Relaxed crystal structures

Y4Al2O9 (P21/c), relaxed in HSEsol:
{"group": "P2_1/c", "cell": {"a": 7.308, "b": 10.386, "c": 11.045, "beta": 108.52}, "sites": [["Y", "4e", 0.5238, 0.1102, 0.7844], ["Y", "4e", 0.023, 0.0956, 0.8058], ["Y", "4e", 0.3392, 0.127, 0.4377], ["Y", "4e", 0.837, 0.1205, 0.4145], ["Al", "4e", 0.2164, 0.1802, 0.1273], ["Al", "4e", 0.6543, 0.1781, 0.1138], ["O", "4e", 0.7884, 0.2357, 0.7477], ["O", "4e", 0.2314, 0.238, 0.7688], ["O", "4e", 0.2118, 0.0171, 0.154], ["O", "4e", 0.0735, 0.235, 0.9794], ["O", "4e", 0.433, 0.2403, 0.1156], ["O", "4e", 0.6368, 0.2312, 0.9613], ["O", "4e", 0.6973, 0.019, 0.1634], ["O", "4e", 0.0779, -0.0062, 0.3936], ["O", "4e", 0.5642, 0.0074, 0.3925]]}

YAl2BO6 (P21/c), relaxed in r2SCAN:
{"group": "P2_1/n", "cell": {"a": 9.282, "b": 8.413, "c": 5.123, "beta": 105.7}, "sites": [["Y", "4e", 0.0138, 0.3154, 0.2414], ["Al", "4e", 0.0061, 0.9092, 0.2555], ["B", "4e", 0.2927, 0.1028, 0.218], ["Al", "4e", 0.286, 0.9148, 0.7209], ["O", "4e", 0.1203, 0.0849, 0.1256], ["O", "4e", 0.0951, 0.9133, 0.6358], ["O", "4e", 0.3494, 0.2612, 0.3097], ["O", "4e", 0.3792, 0.741, 0.8285], ["O", "4e", 0.3581, 0.0399, 0.0059], ["O", "4e", 0.3512, 0.9973, 0.4624]]}

Y3Al2B3O12 (Ia-3d), relaxed in r2SCAN:
{"group": "Ia-3d", "cell": {"a": 11.402}, "sites": [["Y", "24c", 0.125, 0, 0.25], ["Al", "16a", 0, 0, 0], ["B", "24d", 0.375, 0, 0.25], ["O", "96h", 0.042, 0.0467, 0.6561]]}

LuY2AlO6 (P21/c), relaxed in r2SCAN:
{"group": "P2_1/n", "cell": {"a": 5.36, "b": 5.636, "c": 7.808, "beta": 90.71}, "sites": [["Y", "4e", 0.9803, 0.0614, 0.2495], ["Al", "2b", 0.5, 0, 0], ["Lu", "2c", 0.5, 0, 0.5], ["O", "4e", 0.1207, 0.4503, 0.2673], ["O", "4e", 0.6759, 0.2883, 0.0669], ["O", "4e", 0.7125, 0.3184, 0.4405]]}

CaY2MgAl2Hf2O12 (I-42d), relaxed in r2SCAN:
{"group": "I-42d", "cell": {"a": 12.522, "c": 12.485}, "sites": [["Y", "8d", 0.1216, 0.25, 0.125], ["Y", "8d", 0.6234, 0.25, 0.125], ["Mg", "8d", 0.3735, 0.25, 0.125], ["Al", "8d", 0.8753, 0.25, 0.125], ["Al", "4a", 0, 0, 0], ["Al", "4b", 0, 0, 0.5], ["Ca", "8c", 0, 0, 0.2519], ["Hf", "16e", -0.0033, 0.2455, 0.87], ["O", "16e", 0.9673, 0.2965, 0.0283], ["O", "16e", 0.0221, 0.1894, 0.72], ["O", "16e", 0.1535, 0.2164, 0.9234], ["O", "16e", 0.8446, 0.2675, 0.8139], ["O", "16e", 0.051, 0.3999, 0.8369], ["O", "16e", 0.9403, 0.0924, 0.9109]]}

LiLuY2Al2Hf2O12 (I-42d), relaxed in HSEsol:
{"group": "I-42d", "cell": {"a": 12.316, "c": 12.259}, "sites": [["Y", "8d", 0.1312, 0.25, 0.125], ["Y", "8d", 0.6208, 0.25, 0.125], ["Li", "8d", 0.3743, 0.25, 0.125], ["Al", "8d", 0.8775, 0.25, 0.125], ["Al", "4a", 0, 0, 0], ["Al", "4b", 0, 0, 0.5], ["Lu", "8c", 0, 0, 0.2516], ["Hf", "16e", -0.0031, 0.2466, 0.8675], ["O", "16e", 0.9711, 0.3036, 0.0295], ["O", "16e", 0.023, 0.181, 0.7204], ["O", "16e", 0.154, 0.2147, 0.9272], ["O", "16e", 0.8467, 0.2707, 0.8117], ["O", "16e", 0.0509, 0.4037, 0.8421], ["O", "16e", 0.9421, 0.0909, 0.9075]]}

BaY2MgAl2Hf2O12 (I-42d), relaxed in HSEsol:
{"group": "I-42d", "cell": {"a": 12.588, "c": 12.72}, "sites": [["Y", "8d", 0.1217, 0.25, 0.125], ["Y", "8d", 0.625, 0.25, 0.125], ["Mg", "8d", 0.3728, 0.25, 0.125], ["Al", "8d", 0.8753, 0.25, 0.125], ["Al", "4a", 0, 0, 0], ["Al", "4b", 0, 0, 0.5], ["Ba", "8c", 0, 0, 0.2509], ["Hf", "16e", -0.0041, 0.2467, 0.8699], ["O", "16e", 0.9685, 0.2902, 0.0285], ["O", "16e", 0.0195, 0.2008, 0.7204], ["O", "16e", 0.1528, 0.2173, 0.9176], ["O", "16e", 0.8435, 0.2647, 0.8164], ["O", "16e", 0.053, 0.3976, 0.831], ["O", "16e", 0.9391, 0.0965, 0.9178]]}

NaY2ScAl2Hf2O12 (I-42d), relaxed in r2SCAN:
{"group": "I-42d", "cell": {"a": 12.587, "c": 12.56}, "sites": [["Y", "8d", 0.1143, 0.25, 0.125], ["Y", "8d", 0.6267, 0.25, 0.125], ["Sc", "8d", 0.3749, 0.25, 0.125], ["Al", "8d", 0.8748, 0.25, 0.125], ["Al", "4a", 0, 0, 0], ["Al", "4b", 0, 0, 0.5], ["Na", "8c", 0, 0, 0.2526], ["Hf", "16e", -0.003, 0.2423, 0.872], ["O", "16e", 0.9645, 0.2906, 0.0262], ["O", "16e", 0.0187, 0.1894, 0.7181], ["O", "16e", 0.1529, 0.2168, 0.9194], ["O", "16e", 0.8428, 0.2635, 0.8131], ["O", "16e", 0.0507, 0.3935, 0.8296], ["O", "16e", 0.9368, 0.0928, 0.9136]]}

CaY2ZnAl2Hf2O12 (I-42d), relaxed in HSEsol:
{"group": "I-42d", "cell": {"a": 12.413, "c": 12.408}, "sites": [["Y", "8d", 0.1228, 0.25, 0.125], ["Y", "8d", 0.6223, 0.25, 0.125], ["Zn", "8d", 0.3734, 0.25, 0.125], ["Al", "8d", 0.8754, 0.25, 0.125], ["Al", "4a", 0, 0, 0], ["Al", "4b", 0, 0, 0.5], ["Ca", "8c", 0, 0, 0.2515], ["Hf", "16e", -0.0024, 0.2464, 0.871], ["O", "16e", 0.9683, 0.2971, 0.0288], ["O", "16e", 0.0223, 0.1886, 0.7209], ["O", "16e", 0.154, 0.217, 0.9245], ["O", "16e", 0.8455, 0.2673, 0.8126], ["O", "16e", 0.0524, 0.4005, 0.8376], ["O", "16e", 0.94, 0.093, 0.911]]}

CaY4Mg3Al4Hf4O24 (I-4), relaxed in r2SCAN:
{"group": "I-4", "cell": {"a": 12.483, "c": 12.415}, "sites": [["Y", "8g", 0.1209, 0.2512, 0.1252], ["Y", "8g", 0.6239, 0.2482, 0.1247], ["Mg", "8g", 0.3739, 0.2486, 0.1218], ["Al", "8g", 0.8754, 0.2496, 0.1258], ["Al", "2a", 0, 0, 0], ["Al", "2b", 0, 0, 0.5], ["Al", "2c", 0, 0.5, 0.25], ["Al", "2d", 0, 0.5, 0.75], ["Ca", "4e", 0, 0, 0.2536], ["Mg", "4f", 0, 0.5, 0.9872], ["Hf", "8g", 0.9955, 0.2454, 0.8702], ["Hf", "8g", 0.9972, 0.2584, 0.3811], ["O", "8g", 0.9668, 0.2949, 0.0282], ["O", "8g", 0.9671, 0.2045, 0.2237], ["O", "8g", 0.0217, 0.191, 0.7178], ["O", "8g", 0.0229, 0.3224, 0.5298], ["O", "8g", 0.1527, 0.2163, 0.9225], ["O", "8g", 0.1537, 0.2837, 0.3259], ["O", "8g", 0.8437, 0.2683, 0.813], ["O", "8g", 0.8451, 0.2324, 0.438], ["O", "8g", 0.0475, 0.4021, 0.8419], ["O", "8g", 0.0504, 0.1026, 0.4151], ["O", "8g", 0.9396, 0.0917, 0.9099], ["O", "8g", 0.9382, 0.4106, 0.3415]]}
